Relaxed structures from a DFT study of interstitial Si in YAl3N4 (Cm)

They can include metastable forms and reference structures, such as a clean host or a free molecule. Learned potentials proposed many of the starting structures, and made any amorphous part.

A periodic cell (Al27N36SiY9, charge -2), relaxed in DD-RSH-CAM:
73
Lattice="0 -9.8123 0 9.1326 0 5.0285 -8.6343 -4.9061 5.0669" pbc="T T T"
Y 0.202 -6.543 0.156
N -0.083 -8.288 1.379
N -0.088 -4.798 1.378
N 0.06 -1.637 1.409
N 2.745 -3.183 1.562
N 2.746 -0.086 1.564
Si 2.668 -6.537 1.714
Al 1.543 -8.487 2.241
Al 1.539 -4.593 2.24
Al 1.764 -1.634 2.16
Al -1.428 -11.452 2.533
Al -1.478 -8.218 2.539
Al -1.48 -4.873 2.539
N 4.909 -8.184 3.476
N -1.305 -6.545 3.473
N 4.908 -4.908 3.476
N 4.704 -1.639 3.482
N -1.382 -9.84 3.551
N -1.382 -3.25 3.552
N -4.72 -9.737 3.82
N -4.724 -3.346 3.817
N -4.672 -6.541 3.937
N 1.156 -11.447 4.04
N 7.225 -3.233 3.977
N 7.225 -0.04 3.977
N 1.058 -8.269 4.079
N 7.324 -6.544 4.052
N 1.058 -4.815 4.077
Al -5.475 -11.448 4.329
Al -5.56 -8.161 4.427
Al -5.56 -4.924 4.425
Al 0.284 -6.542 4.509
Al 6.304 -1.636 4.505
Al 0.226 -9.85 4.631
Al 6.425 -8.189 4.57
Al 6.425 -4.897 4.569
Al 0.226 -3.235 4.632
Y 3.163 -8.132 4.819
Y 3.164 -4.96 4.819
Y 3.137 -11.449 5.036
Y -2.773 -6.545 5.074
Y -2.906 -12.993 5.182
Y -2.903 -9.908 5.185
N -4.433 -11.448 6.018
N 3.346 -9.728 6.244
N 3.344 -3.361 6.239
N 3.29 -6.546 6.265
N -2.011 -11.451 6.401
N -2.587 -8.182 6.406
N -2.588 -4.906 6.404
N 5.98 -8.161 6.526
N 0.044 -6.543 6.541
N 5.977 -4.925 6.525
N 5.965 -1.637 6.496
N 0.208 -9.737 6.619
N 0.208 -3.35 6.619
Al 5.012 -9.762 7.062
Al 4.98 -6.543 7.081
Al 5.009 -3.324 7.06
Al -0.875 -8.19 7.161
Al -0.876 -4.896 7.16
Al -0.495 -11.45 7.28
Al 1.848 -6.547 7.432
Al 1.947 -9.746 7.461
Al 1.947 -3.348 7.459
Al -3.393 -11.452 7.612
Al -4.01 -8.185 7.574
Al -4.011 -4.906 7.572
N 1.956 -11.455 8.342
N 1.986 -8.136 8.474
N 1.986 -4.959 8.474
Y 0.495 -8.133 10.086
Y 0.495 -4.953 10.086

A periodic cell (Al27N36SiY9), relaxed in DD-RSH-CAM:
73
Lattice="0 -9.8123 0 9.1326 0 5.0285 -8.6343 -4.9061 5.0669" pbc="T T T"
N -0.135 -8.24 1.308
N -0.087 -4.86 1.356
N -0.063 -1.746 1.382
Si 3.306 -6.991 1.896
Al 1.64 -4.767 2.042
Al 1.693 -1.7 2.051
Al 1.47 -8.593 2.161
Al -1.442 -8.209 2.59
Al -1.447 -4.901 2.56
Al -1.455 -1.693 2.557
N -1.297 -6.559 3.524
N 4.882 -1.654 3.543
N -1.345 -9.866 3.558
N 4.986 -4.829 3.558
N -1.38 -3.299 3.602
N 5.102 -8.197 3.688
N -4.781 -13.059 3.925
N -4.664 -9.791 3.862
N -4.692 -6.511 3.936
N 1.208 -4.927 3.904
N 1.213 -1.662 3.94
N 1.104 -8.298 3.97
N 7.253 -6.504 4.032
N 7.218 -0.075 3.983
Al -5.657 -11.369 4.154
Al -5.53 -8.169 4.411
Al -5.676 -4.919 4.412
Al 0.28 -9.883 4.542
Al 0.336 -6.588 4.453
Al 0.312 -3.298 4.476
Al 6.478 -4.801 4.69
Al 6.425 -1.757 4.663
Y 3.218 -8.166 4.78
Al 6.563 -8.182 4.816
Y 3.231 -4.95 4.864
Y -8.544 -8.198 5.033
Y 3.201 -1.642 4.959
Y -8.496 -11.443 5.12
Y -2.795 -6.503 5.103
Y -8.561 -5.02 5.074
Y -2.899 -13.054 5.236
Y -2.832 -9.88 5.157
N -6.322 -11.027 5.905
N 3.375 -9.758 6.223
N 3.37 -6.588 6.226
N -6.367 -5.048 6.212
N 3.387 -3.323 6.247
N -2.191 -11.455 6.445
N -2.537 -8.172 6.386
N -2.339 -4.904 6.423
N 0.169 -9.763 6.502
N 0.169 -6.598 6.465
N 0.24 -3.318 6.452
N -5.864 -8.157 6.58
N 6.023 -8.171 6.645
N 5.995 -4.904 6.591
N 5.978 -1.663 6.563
Al -0.499 -11.458 7.13
Al 5.03 -9.785 7.081
Al -0.824 -8.181 7.125
Al 5.004 -6.543 7.117
Al -0.603 -4.935 7.058
Al 5.006 -3.3 7.133
Al 1.907 -9.738 7.349
Al 1.922 -6.582 7.376
Al 1.927 -3.324 7.36
Al -3.908 -8.158 7.605
Al -3.058 -11.433 8.03
Al -3.087 -4.917 8.046
N 1.846 -11.436 8.216
N 1.911 -4.941 8.325
N 2.035 -8.172 8.408
N -1.304 -8.164 9.046

A periodic cell (Al27N36SiY9, charge -2), relaxed in DD-RSH-CAM:
73
Lattice="0 -9.8123 0 9.1326 0 5.0285 -8.6343 -4.9061 5.0669" pbc="T T T"
N 0.224 -4.874 1.388
N 0.216 -1.573 1.38
N 0.064 -8.09 1.469
N 2.786 -3.195 2.412
N 2.696 -9.686 2.499
Al 1.582 -7.97 2.512
Al -1.309 -4.884 2.511
Al 1.721 -4.821 2.489
Al -1.311 -1.614 2.484
Al 1.714 -1.598 2.46
Al -1.401 -8.142 2.56
N 2.753 -6.434 2.648
Al 4.669 -6.538 2.65
Al 4.691 -3.236 2.668
Al -5.42 -8.311 3.289
N -1.366 -9.807 3.504
N -4.497 -3.371 3.483
N -1.31 -3.227 3.455
N 5.006 -1.56 3.534
N 5.036 -8.139 3.605
N -4.605 -6.689 3.556
N -1.419 -6.488 3.558
N 4.998 -4.875 3.55
Al -5.427 -11.631 3.743
N -4.586 -9.94 3.681
Al -5.479 -5.005 3.735
N 1.057 -11.388 4.223
N 0.988 -4.856 4.237
N 0.961 -8.124 4.261
Al 6.605 -8.174 4.545
Al 6.564 -4.908 4.485
Al 6.591 -1.592 4.479
Al 0.189 -9.782 4.614
Al 0.213 -3.217 4.614
Al 0.152 -6.488 4.658
Y 3.173 -8.203 4.753
Y 3.178 -4.96 4.791
Y 3.227 -1.597 4.817
Y -8.22 -14.613 5.122
Y -2.848 -13.118 5.125
Y -8.318 -11.446 5.097
Y -2.876 -9.801 5.103
Y -8.385 -8.133 5.076
Y -3.01 -6.46 5.131
Si -5.441 -13.915 5.912
N 3.406 -3.257 6.11
N 3.397 -6.612 6.171
N 3.405 -9.758 6.277
N -2.613 -11.434 6.429
N -2.637 -8.13 6.402
N 6.174 -4.94 6.386
N 6.172 -1.656 6.379
N 0.03 -13.031 6.545
N 6.126 -8.216 6.459
N -2.377 -4.906 6.462
N -0.044 -9.812 6.553
N 0.018 -6.569 6.573
Al 5.189 -6.559 6.828
Al 5.197 -3.311 6.78
Al 5.219 -9.901 6.871
Al -0.899 -11.453 7.187
Al -0.914 -8.154 7.163
Al 1.795 -6.586 7.21
Al -0.732 -4.894 7.222
Al 1.835 -3.292 7.188
Al 1.752 -9.867 7.25
Al -3.746 -14.623 7.703
N 1.928 -4.949 8.078
N 1.98 -11.492 8.196
N 1.922 -8.233 8.221
N -1.147 -11.437 9.088
N -1.193 -8.158 9.062
N -1.102 -4.877 9.113
